Orthorhombic VFePt2 from first principles

The starting structure is a guess, made by putting other elements into another crystal's structure, and relaxing or resizing it with learned potentials.

Method
PBEsol: plane-wave DFT (our DFT code), gave the structure
SevenNet-l3i5: machine-learned potential, relaxed for itself

Computing times, on virtual CPUs of a shared AMD EPYC server
Method | k-points | One run
PBEsol (our DFT code) | 8×7×7 | 79 s on 1 CPU
r2SCAN (GPAW) | 8×7×7 | not given
MVS (VASP) | 8×7×7 | not given
SevenNet-l3i5 | n/a | under 1 s on 1 CPU
PBEsol+DMFT (w2dynamics) | 8×8×6 | not given
One run is the wall time to compute the 8-atom cell from scratch, at fixed geometry with those k-points, plus any analysis of its bands, orbitals and charges, which differs between methods. DMFT's k-points and times are for primitive cells, which can have fewer atoms, and one run covers its bands and all the iterations of its loop.

Bulk VFePt2 was computed with parallel spins. At its relaxed geometry under PBEsol, one antiparallel start ends about 40 meV per magnetic atom higher, and no other order was tried.

Structure
The crystal is orthorhombic (Pmmn). Its primitive cell in fractional coordinates:
a, b, c = 4.297, 5.338, 4.689 Å; α, β, γ = 90°, 90°, 90°
V 0.5 0.5 0.1606
V 0 0 0.8394
Fe 0.5 0 0.1652
Fe 0 0.5 0.8348
Pt 0.5 0.2507 0.6786
Pt 0 0.2493 0.3214
Pt 0.5 0.7493 0.6786
Pt 0 0.7507 0.3214

Stability
At 0 K, PBEsol finds no imaginary vibration at the zone centre, though SevenNet-l3i5 finds it unstable against strain.

Properties
Property | Method and value
Formation energy (eV/atom) | SevenNet-l3i5 gives −0.431
Volume per atom (Å³) | SevenNet-l3i5 gives 14.09

The hybrid HSEsol in our DFT code has no result, as its electronic state failed the program's own checks. The hybrid HSE06 in our DFT code has no result, as its electronic state failed the program's own checks. Dynamical mean-field theory (PBEsol+DMFT in w2dynamics; U = 6.6 eV and J = 0.82 eV on Fe d; U = 4.9 eV and J = 0.64 eV on V d) describes the paramagnet at 600 K. Such results depend on U and J. The paramagnet is a bad metal, in which d electrons of Fe scatter too strongly to form quasiparticles, so it has no mass enhancement. It has unscreened d moments of up to 1.8 μB.